Relaxed structures: P-3m1 MgCl2(0001) on I4/mmm La2O2Te(101)

10 cells of MgCl2(0001) on 4 of La2O2Te(101), with [1-210] along [1-1-1]; the film is strained by +2.0% and −2.4% in the plane and +0.0% along its normal. The learned potential PET-MAD placed the film on the substrate, for up to three pairs of terminations. DFT then relaxed up to 6 Å on each side of the interface, with the rest of the substrate held and the rest of the film rigid, and the same atoms of each slab alone.

The interface (80 Cl, 40 La, 40 Mg, 40 O and 20 Te atoms), relaxed in r2SCAN+rVV10:
220
Lattice="2.0565 6.8511 0 -14.3955 6.8511 0 0 0 56" pbc="T T F"
La 0 0.404 7.52
La -10.283 7.255 7.52
La -6.17 7.255 7.52
La -2.057 7.255 7.52
O -2.057 1.404 7.656
O -12.339 8.255 7.656
O -8.226 8.255 7.656
O -4.113 8.255 7.656
Te -8.225 4.809 8.579
Te -4.112 4.809 8.579
Te 0.001 4.809 8.579
Te -10.282 11.66 8.579
O 0 1.133 9.62
O -10.282 7.984 9.62
O -6.169 7.984 9.62
O -2.056 7.984 9.62
La -2.056 2.303 9.871
La -12.339 9.154 9.871
La -8.226 9.154 9.871
La -4.113 9.154 9.871
La -10.283 6.239 11.254
La -6.17 6.239 11.254
La -2.057 6.239 11.254
La -12.339 13.09 11.254
O -12.339 7.429 11.556
O -8.226 7.429 11.556
O -4.113 7.429 11.556
O 0 7.429 11.556
Te -4.113 3.704 12.528
Te 0 3.704 12.528
Te -10.283 10.555 12.528
Te -6.169 10.555 12.528
O -10.283 6.821 13.509
O -6.169 6.821 13.509
O -2.056 6.821 13.509
O -12.339 13.672 13.509
La -2.057 1.11 13.868
La -12.339 7.961 13.868
La -8.226 7.961 13.868
La -4.113 7.961 13.868
La -10.283 5.063 15.112
La -6.169 5.063 15.112
La -2.057 5.063 15.112
La -12.339 11.914 15.112
O -12.339 6.203 15.471
O -8.226 6.203 15.471
O -4.113 6.203 15.471
O 0 6.203 15.471
Te -4.113 2.469 16.451
Te 0 2.469 16.451
Te -10.283 9.32 16.451
Te -6.169 9.32 16.451
O -10.282 5.586 17.432
O -6.17 5.586 17.432
O -2.057 5.586 17.432
O -12.339 12.437 17.432
La -12.339 6.726 17.791
La -8.226 6.726 17.791
La -4.113 6.726 17.791
La 0 6.726 17.791
La -6.169 3.829 19.035
La -2.056 3.829 19.035
La -12.339 10.68 19.035
La -8.226 10.68 19.035
O -8.226 4.969 19.394
O -4.113 4.969 19.394
O 0 4.969 19.394
O -10.283 11.82 19.394
Te 0 1.235 20.375
Te -10.282 8.086 20.375
Te -6.17 8.086 20.375
Te -2.057 8.086 20.375
O -6.17 4.355 21.358
O -2.054 4.351 21.358
O -12.338 11.2 21.36
O -8.226 11.203 21.36
La -8.227 5.542 21.661
La -4.112 5.538 21.662
La 0.002 5.532 21.667
La -10.282 12.387 21.667
La -2.055 2.611 23.049
La -12.335 9.464 23.054
La -8.224 9.476 23.063
La -4.116 9.475 23.057
O -4.11 3.781 23.291
O 0.005 3.778 23.297
O -10.281 10.636 23.303
O -6.171 10.644 23.296
Te 0.012 0.092 24.329
Te -2.054 6.948 24.331
Te -10.289 6.962 24.318
Te -6.148 6.964 24.317
O -6.174 3.546 25.271
O -2.057 3.508 25.266
O -12.339 10.358 25.288
O -8.223 10.395 25.293
La -4.101 4.54 25.384
La 0.004 4.515 25.399
La -8.222 4.561 25.389
La -10.287 11.375 25.409
Cl -11.077 5.87 28.295
Cl -7.563 6.521 28.314
Cl -0.568 7.934 28.349
Cl -13.548 8.64 28.297
Cl -10.042 9.327 28.27
Cl -6.518 9.991 28.34
Cl -12.524 12.07 28.319
Cl -5.084 3.839 28.418
Cl -1.613 4.551 28.39
Cl -4.05 7.213 28.354
Mg -9.545 7.268 29.631
Mg -1.105 2.453 29.692
Mg -13.053 6.609 29.675
Mg -6.029 7.919 29.663
Mg -2.529 8.602 29.71
Mg -12.027 9.993 29.653
Mg -8.543 10.675 29.681
Mg -7.101 4.513 29.774
Mg -3.59 5.222 29.818
Mg -0.091 5.927 29.762
Cl -11.508 7.955 31.032
Cl -8.033 8.624 31.027
Cl -10.52 11.383 31.037
Cl -0.601 0.425 31.099
Cl -3.082 3.145 31.109
Cl 0.409 3.845 31.071
Cl -9.104 5.22 31.063
Cl -5.597 5.91 31.126
Cl -2.061 6.596 31.149
Cl -4.539 9.299 31.084
Cl -1.172 2.404 34.188
Cl -7.136 4.46 34.188
Cl -3.64 5.145 34.188
Cl -0.144 5.83 34.188
Cl -13.1 6.515 34.188
Cl -9.604 7.2 34.188
Cl -6.108 7.885 34.188
Cl -2.612 8.57 34.188
Cl -12.072 9.941 34.188
Cl -8.576 10.626 34.188
Mg -0.685 0.357 35.555
Mg -3.153 3.098 35.555
Mg 0.343 3.783 35.555
Mg -9.117 5.153 35.555
Mg -5.621 5.838 35.555
Mg -2.125 6.523 35.555
Mg -11.585 7.893 35.555
Mg -8.088 8.578 35.555
Mg -4.592 9.264 35.555
Mg -10.556 11.319 35.555
Cl -5.134 3.79 36.922
Cl -1.638 4.475 36.922
Cl -11.098 5.846 36.922
Cl -7.602 6.531 36.922
Cl -4.106 7.216 36.922
Cl -0.61 7.901 36.922
Cl -13.566 8.586 36.922
Cl -10.07 9.271 36.922
Cl -6.574 9.956 36.922
Cl -12.537 12.012 36.922
Cl -1.172 2.404 40.035
Cl -7.136 4.46 40.035
Cl -3.64 5.145 40.035
Cl -0.144 5.83 40.035
Cl -13.1 6.515 40.035
Cl -9.604 7.2 40.035
Cl -6.108 7.885 40.035
Cl -2.612 8.57 40.035
Cl -12.072 9.941 40.035
Cl -8.576 10.626 40.035
Mg -0.685 0.357 41.401
Mg -3.153 3.098 41.401
Mg 0.343 3.783 41.401
Mg -9.117 5.153 41.401
Mg -5.621 5.838 41.401
Mg -2.125 6.523 41.401
Mg -11.585 7.893 41.401
Mg -8.088 8.578 41.401
Mg -4.592 9.264 41.401
Mg -10.556 11.319 41.401
Cl -5.134 3.79 42.769
Cl -1.638 4.475 42.769
Cl -11.098 5.846 42.769
Cl -7.602 6.531 42.769
Cl -4.106 7.216 42.769
Cl -0.61 7.901 42.769
Cl -13.566 8.586 42.769
Cl -10.07 9.271 42.769
Cl -6.574 9.956 42.769
Cl -12.537 12.012 42.769
Cl -1.122 2.459 45.838
Cl -7.085 4.515 45.838
Cl -3.589 5.2 45.838
Cl -0.093 5.885 45.838
Cl -13.049 6.57 45.838
Cl -9.553 7.255 45.838
Cl -6.057 7.94 45.838
Cl -2.561 8.625 45.838
Cl -12.021 9.996 45.838
Cl -8.525 10.681 45.838
Mg -0.636 0.413 47.205
Mg -3.104 3.153 47.205
Mg 0.392 3.838 47.205
Mg -9.068 5.208 47.205
Mg -5.572 5.894 47.205
Mg -2.076 6.579 47.205
Mg -11.536 7.949 47.205
Mg -8.04 8.634 47.205
Mg -4.544 9.319 47.205
Mg -10.508 11.374 47.205
Cl -5.084 3.844 48.581
Cl -1.588 4.529 48.581
Cl -11.048 5.899 48.581
Cl -7.552 6.585 48.581
Cl -4.056 7.27 48.581
Cl -0.56 7.955 48.581
Cl -13.516 8.64 48.581
Cl -10.02 9.325 48.581
Cl -6.524 10.01 48.581
Cl -12.488 12.065 48.581

The strained slab of P-3m1 MgCl2(0001) alone (80 Cl and 40 Mg atoms), relaxed in r2SCAN+rVV10:
120
Lattice="2.0565 6.8511 0 -14.3955 6.8511 0 0 0 33.6" pbc="T T F"
Cl -5.102 3.823 6.665
Cl -1.606 4.507 6.665
Cl -11.065 5.879 6.665
Cl -7.571 6.564 6.665
Cl -4.075 7.249 6.665
Cl -0.578 7.932 6.666
Cl -13.535 8.618 6.665
Cl -10.039 9.304 6.665
Cl -6.54 9.989 6.665
Cl -12.505 12.043 6.664
Mg -1.121 2.461 8.043
Mg -7.084 4.518 8.043
Mg -3.588 5.202 8.043
Mg -0.092 5.886 8.043
Mg -13.048 6.571 8.042
Mg -9.552 7.258 8.043
Mg -6.056 7.943 8.042
Mg -2.561 8.627 8.043
Mg -12.021 9.997 8.042
Mg -8.524 10.683 8.042
Cl -0.631 0.411 9.411
Cl -3.1 3.152 9.411
Cl 0.396 3.836 9.412
Cl -9.064 5.207 9.41
Cl -5.567 5.893 9.41
Cl -2.071 6.578 9.411
Cl -11.532 7.947 9.412
Cl -8.035 8.634 9.411
Cl -4.54 9.319 9.411
Cl -10.503 11.372 9.41
Cl -1.167 2.404 12.543
Cl -7.131 4.459 12.543
Cl -3.635 5.144 12.543
Cl -0.139 5.829 12.543
Cl -13.094 6.514 12.543
Cl -9.599 7.199 12.543
Cl -6.102 7.885 12.543
Cl -2.606 8.57 12.543
Cl -12.066 9.94 12.543
Cl -8.57 10.625 12.543
Mg -0.679 0.356 13.909
Mg -3.147 3.097 13.909
Mg 0.349 3.782 13.909
Mg -9.111 5.152 13.909
Mg -5.615 5.837 13.909
Mg -2.119 6.522 13.909
Mg -11.579 7.893 13.909
Mg -8.083 8.578 13.909
Mg -4.587 9.263 13.909
Mg -10.551 11.318 13.909
Cl -5.128 3.79 15.277
Cl -1.632 4.475 15.277
Cl -11.092 5.845 15.277
Cl -7.596 6.53 15.277
Cl -4.1 7.215 15.277
Cl -0.604 7.9 15.277
Cl -13.56 8.585 15.277
Cl -10.064 9.27 15.277
Cl -6.568 9.956 15.277
Cl -12.532 12.011 15.277
Cl -1.167 2.404 18.389
Cl -7.131 4.459 18.389
Cl -3.635 5.144 18.389
Cl -0.139 5.829 18.389
Cl -13.094 6.514 18.389
Cl -9.599 7.199 18.389
Cl -6.102 7.885 18.389
Cl -2.606 8.57 18.389
Cl -12.066 9.94 18.389
Cl -8.57 10.625 18.389
Mg -0.679 0.356 19.756
Mg -3.147 3.097 19.756
Mg 0.349 3.782 19.756
Mg -9.111 5.152 19.756
Mg -5.615 5.837 19.756
Mg -2.119 6.522 19.756
Mg -11.579 7.893 19.756
Mg -8.083 8.578 19.756
Mg -4.587 9.263 19.756
Mg -10.551 11.318 19.756
Cl -5.128 3.79 21.123
Cl -1.632 4.475 21.123
Cl -11.092 5.845 21.123
Cl -7.596 6.53 21.123
Cl -4.1 7.215 21.123
Cl -0.604 7.9 21.123
Cl -13.56 8.585 21.123
Cl -10.064 9.27 21.123
Cl -6.568 9.956 21.123
Cl -12.532 12.011 21.123
Cl -1.116 2.459 24.193
Cl -7.08 4.514 24.193
Cl -3.584 5.199 24.193
Cl -0.088 5.884 24.193
Cl -13.044 6.569 24.193
Cl -9.548 7.255 24.193
Cl -6.052 7.94 24.193
Cl -2.555 8.625 24.193
Cl -12.015 9.995 24.193
Cl -8.519 10.68 24.193
Mg -0.631 0.412 25.559
Mg -3.098 3.152 25.559
Mg 0.398 3.838 25.559
Mg -9.062 5.208 25.559
Mg -5.566 5.893 25.559
Mg -2.07 6.578 25.559
Mg -11.53 7.948 25.559
Mg -8.034 8.633 25.559
Mg -4.538 9.318 25.559
Mg -10.502 11.374 25.559
Cl -5.079 3.844 26.936
Cl -1.583 4.529 26.936
Cl -11.043 5.899 26.936
Cl -7.547 6.584 26.936
Cl -4.051 7.269 26.936
Cl -0.555 7.954 26.936
Cl -13.511 8.639 26.936
Cl -10.014 9.324 26.936
Cl -6.518 10.009 26.936
Cl -12.482 12.065 26.936
